Relaxed structures: Ca2Pt6Pd2P

In Ca2Pt6Pd2P, one Pt atom in 18 (8-fold site) was replaced by Ga, Ag or Au. All runs used one cell of 33 atoms, in which the atoms and the lattice relaxed.

Ca2Pt6Pd2P (Cm), relaxed in r2SCAN:
{"group": "Cm", "cell": {"a": 5.344, "b": 17.415, "c": 4.253, "beta": 90.02}, "sites": [["Ca", "4b", 0.0008, 0.1217, 0.9998], ["P", "2a", 0.2759, 0, 0.501], ["Pd", "4b", 0.4999, 0.1097, 0.5], ["Pt", "2a", 0.3666, 0.5, 0.4992], ["Pt", "2a", 0.4846, 0, 0.0006], ["Pt", "4b", 0.0031, 0.297, 0.9999], ["Pt", "4b", 0.2598, 0.2522, 0.5]]}

Ca2Pt6Pd2P (Cm), relaxed in PBEsol:
{"group": "Cm", "cell": {"a": 5.311, "b": 17.252, "c": 4.234, "beta": 90.02}, "sites": [["Ca", "4b", 0.0012, 0.1212, 0.9997], ["P", "2a", 0.274, 0, 0.5009], ["Pd", "4b", 0.4997, 0.1101, 0.5], ["Pt", "2a", 0.3628, 0.5, 0.4992], ["Pt", "2a", 0.4887, 0, 0.0005], ["Pt", "4b", 0.0035, 0.2968, 0.9999], ["Pt", "4b", 0.2601, 0.2522, 0.5]]}

Ga substituting for Pt (8-fold site) in Ca2Pt6Pd2P (Cm), 1 in 18, relaxed in r2SCAN:
33
Lattice="4.2455 0.0273 -5.3054 -4.2499 8.7688 -2.7009 4.2466 8.7391 2.609" pbc="T T T"
Pt 2.133 13.191 -6.652
Ga 2.12 4.435 -6.618
P 2.137 8.79 -6.531
Pd 2.134 6.843 -5.379
Pt 0.011 8.798 -5.439
Ca 4.192 15.485 -5.41
Pd 2.167 10.721 -5.348
Pt 4.296 12.396 -5.272
Pt 2.078 4.364 -3.992
Pt 2.077 13.127 -4.004
Pt -2.092 8.767 -3.413
Pt 2.136 8.782 -3.409
Pt 6.33 8.783 -3.413
Pt 4.268 13.939 -2.803
Pd 2.147 15.607 -2.753
Pt 4.239 3.534 -2.705
Ca 4.236 6.606 -2.696
Ca 0.063 6.663 -2.732
Ca 0.002 10.933 -2.702
Pt 0.004 14.013 -2.685
Pd 2.086 1.933 -2.648
Ca 4.181 10.88 -2.637
Pt -0.046 3.604 -2.546
Pt 2.165 4.328 -1.296
Pt 2.147 13.243 -1.309
P 2.116 8.727 -1.221
P 6.359 8.76 -1.228
Pt -0.04 5.113 -0.054
Pt 4.226 8.734 -0.109
Pt 0 8.755 -0.117
Pd 2.11 10.677 -0.054
Ca 0.056 2.041 0.014
Pd 2.076 6.801 -0.047

Ga substituting for Pt (8-fold site) in Ca2Pt6Pd2P (Cm), 1 in 18, relaxed in PBEsol:
33
Lattice="4.226 0.0241 -5.278 -4.2301 8.683 -2.6818 4.227 8.6566 2.6001" pbc="T T T"
Ga 2.111 4.383 -6.583
Pt 2.122 13.057 -6.614
P 2.129 8.7 -6.501
Pt 0.012 8.714 -5.383
Ca 4.171 15.341 -5.368
Pd 2.123 6.77 -5.34
Pd 2.156 10.62 -5.316
Pt 4.27 12.28 -5.246
Pt 2.07 4.32 -3.967
Pt 2.065 13.003 -3.98
Pt -2.085 8.677 -3.407
Pt 2.125 8.695 -3.403
Pt 6.302 8.698 -3.407
Pt 4.247 13.799 -2.777
Pt 4.219 3.497 -2.69
Ca 4.216 6.55 -2.676
Ca 0.065 6.603 -2.711
Ca 0.003 10.818 -2.682
Pt 0.005 13.877 -2.656
Pd 2.139 15.45 -2.729
Pd 2.076 1.918 -2.631
Ca 4.161 10.766 -2.621
Pt -0.04 3.571 -2.534
Pt 2.158 4.294 -1.29
Pt 2.139 13.104 -1.304
P 2.106 8.646 -1.218
P 6.329 8.677 -1.225
Pt 4.207 8.647 -0.081
Pt 0 8.672 -0.09
Ca 0.057 2.015 0.016
Pt -0.036 5.062 -0.046
Pd 2.068 6.734 -0.038
Pd 2.102 10.582 -0.049

Ag substituting for Pt (8-fold site) in Ca2Pt6Pd2P (Cm), 1 in 18, relaxed in r2SCAN:
33
Lattice="4.2594 -0.0058 -5.3582 -4.2581 8.6991 -2.6685 4.2629 8.7084 2.6914" pbc="T T T"
Ag 2.124 4.305 -6.631
P 2.126 8.689 -6.555
Pt 2.146 13.082 -6.626
Pt -0.005 8.687 -5.447
Ca 4.22 15.261 -5.351
Pt 4.26 5.183 -5.264
Pd 2.137 6.801 -5.325
Pd 2.114 10.599 -5.343
Pt 2.18 13.042 -3.971
Pt 2.14 4.445 -3.905
Pt -2.132 8.676 -3.388
Pt 2.13 8.704 -3.377
Pt 6.397 8.73 -3.388
Pd 2.14 1.915 -2.681
Pt -0.011 3.522 -2.708
Ca 4.281 6.614 -2.653
Ca -0.014 10.798 -2.682
Ca 4.213 10.815 -2.668
Pt 0 13.851 -2.691
Pd 2.118 15.497 -2.67
Pt 4.267 3.56 -2.627
Ca 0.032 6.591 -2.631
Pt 4.267 13.903 -2.569
Pt 2.091 4.28 -1.253
Pt 2.11 13.045 -1.312
P 2.138 8.683 -1.191
P 6.397 8.718 -1.198
Pt 0.004 8.711 -0.083
Pt 4.269 8.71 -0.084
Ca 0.061 2.123 0.027
Pd 2.143 6.791 0.013
Pd 2.141 10.599 -0.02
Pt 0.009 12.189 -0.017

Ag substituting for Pt (8-fold site) in Ca2Pt6Pd2P (Cm), 1 in 18, relaxed in PBEsol:
33
Lattice="4.2399 -0.007 -5.3231 -4.2389 8.6197 -2.6494 4.242 8.629 2.6747" pbc="T T T"
Ag 2.114 4.265 -6.59
Pt 2.133 12.961 -6.582
P 2.117 8.611 -6.516
Pt -0.005 8.606 -5.378
Pd 2.126 6.732 -5.288
Pd 2.104 10.51 -5.306
Ca 4.203 15.132 -5.312
Pt 4.239 5.13 -5.238
Pt 2.132 4.395 -3.885
Pt 2.167 12.921 -3.942
Pt -2.124 8.599 -3.381
Pt 2.118 8.623 -3.372
Pt 6.368 8.646 -3.383
Pd 2.13 1.903 -2.663
Pt -0.01 3.494 -2.688
Ca -0.014 10.69 -2.658
Pt -0.002 13.722 -2.67
Pt 4.247 3.529 -2.608
Ca 0.026 6.541 -2.616
Ca 4.259 6.561 -2.638
Ca 4.199 10.704 -2.65
Pt 4.247 13.767 -2.555
Pd 2.108 15.347 -2.647
Pt 2.099 12.929 -1.301
Pt 2.082 4.246 -1.249
P 2.127 8.604 -1.19
P 6.367 8.636 -1.195
Pt 0.004 8.633 -0.05
Pt 4.248 8.63 -0.053
Ca 0.054 2.093 0.025
Pd 2.131 6.723 0.015
Pd 2.13 10.509 -0.02
Pt 0.007 12.084 -0.01

Au substituting for Pt (8-fold site) in Ca2Pt6Pd2P (Cm), 1 in 18, relaxed in r2SCAN:
33
Lattice="4.2579 -0.0107 -5.3646 -4.2568 8.6959 -2.6639 4.259 8.7082 2.7006" pbc="T T T"
Au 2.125 4.291 -6.634
P 2.126 8.687 -6.556
Pt 2.139 13.076 -6.622
Pt -0.004 8.682 -5.441
Pt 4.261 5.18 -5.276
Pd 2.136 6.8 -5.324
Pd 2.115 10.594 -5.344
Ca 4.225 15.256 -5.344
Pt 2.163 13.024 -3.957
Pt 2.133 4.425 -3.912
Pt -2.132 8.674 -3.382
Pt 2.128 8.698 -3.375
Pt 6.392 8.716 -3.383
Pd 2.14 1.908 -2.681
Pt -0.004 3.506 -2.695
Ca 4.273 6.602 -2.651
Ca -0.012 10.798 -2.673
Ca 4.224 10.817 -2.664
Pt -0.002 13.851 -2.67
Pd 2.115 15.494 -2.657
Pt 4.263 3.55 -2.634
Ca 0.023 6.577 -2.636
Pt 4.258 13.902 -2.585
Pt 2.1 4.29 -1.257
Pt 2.117 13.055 -1.299
P 2.135 8.684 -1.19
P 6.394 8.714 -1.193
Pt 0.002 8.706 -0.075
Pt 4.265 8.709 -0.076
Ca 0.045 2.126 0.028
Pd 2.139 6.793 0.021
Pd 2.134 10.593 -0.012
Pt 0.001 12.196 -0.003

Au substituting for Pt (8-fold site) in Ca2Pt6Pd2P (Cm), 1 in 18, relaxed in PBEsol:
33
Lattice="4.2377 -0.0102 -5.3297 -4.2368 8.6204 -2.6473 4.2384 8.6319 2.6823" pbc="T T T"
Au 2.116 4.259 -6.597
Pt 2.127 12.96 -6.584
P 2.117 8.613 -6.52
Pt -0.004 8.605 -5.377
Pd 2.124 6.735 -5.29
Pd 2.103 10.509 -5.309
Ca 4.206 15.133 -5.309
Pt 4.24 5.134 -5.248
Pt 2.125 4.379 -3.894
Pt 2.154 12.912 -3.934
Pt -2.123 8.601 -3.377
Pt 2.117 8.622 -3.371
Pt 6.362 8.639 -3.379
Pd 2.132 1.898 -2.662
Pt -0.003 3.479 -2.679
Ca -0.012 10.694 -2.653
Pt -0.002 13.725 -2.654
Pt 4.243 3.523 -2.615
Ca 0.021 6.531 -2.621
Ca 4.252 6.554 -2.635
Ca 4.207 10.712 -2.648
Pt 4.239 13.776 -2.57
Pd 2.105 15.351 -2.639
Pt 2.088 4.258 -1.255
Pt 2.106 12.941 -1.293
P 2.125 8.609 -1.19
P 6.362 8.636 -1.192
Ca 0.042 2.098 0.026
Pd 2.131 6.728 0.021
Pt 0.002 8.631 -0.046
Pt 4.244 8.635 -0.047
Pd 2.123 10.507 -0.013
Pt 0 12.092 -0.001
